Relaxed structures from a DFT study of the gas-phase protolysis Ga(C2H5)3 + HI → Ga(C2H5)2I + C2H6

They can include metastable forms and fragments. Learned potentials proposed many of the starting structures.

A free molecule (4 C, 1 Ga, 10 H and 1 I atoms, singlet), relaxed in ωB97X-D3(BJ):
16
pbc="F F F"
Ga -0.12 -0.121 0.062
C -0.589 0.746 -1.636
H 0.269 0.6 -2.317
H -0.618 1.834 -1.442
C -1.891 0.27 -2.283
H -1.862 -0.81 -2.499
H -2.095 0.796 -3.23
H -2.754 0.432 -1.618
C 1.454 0.176 1.196
H 2.341 0.006 0.56
H 1.476 1.255 1.435
C 1.523 -0.669 2.47
H 0.654 -0.489 3.121
H 1.523 -1.746 2.239
H 2.432 -0.452 3.056
I -1.741 -1.828 0.884
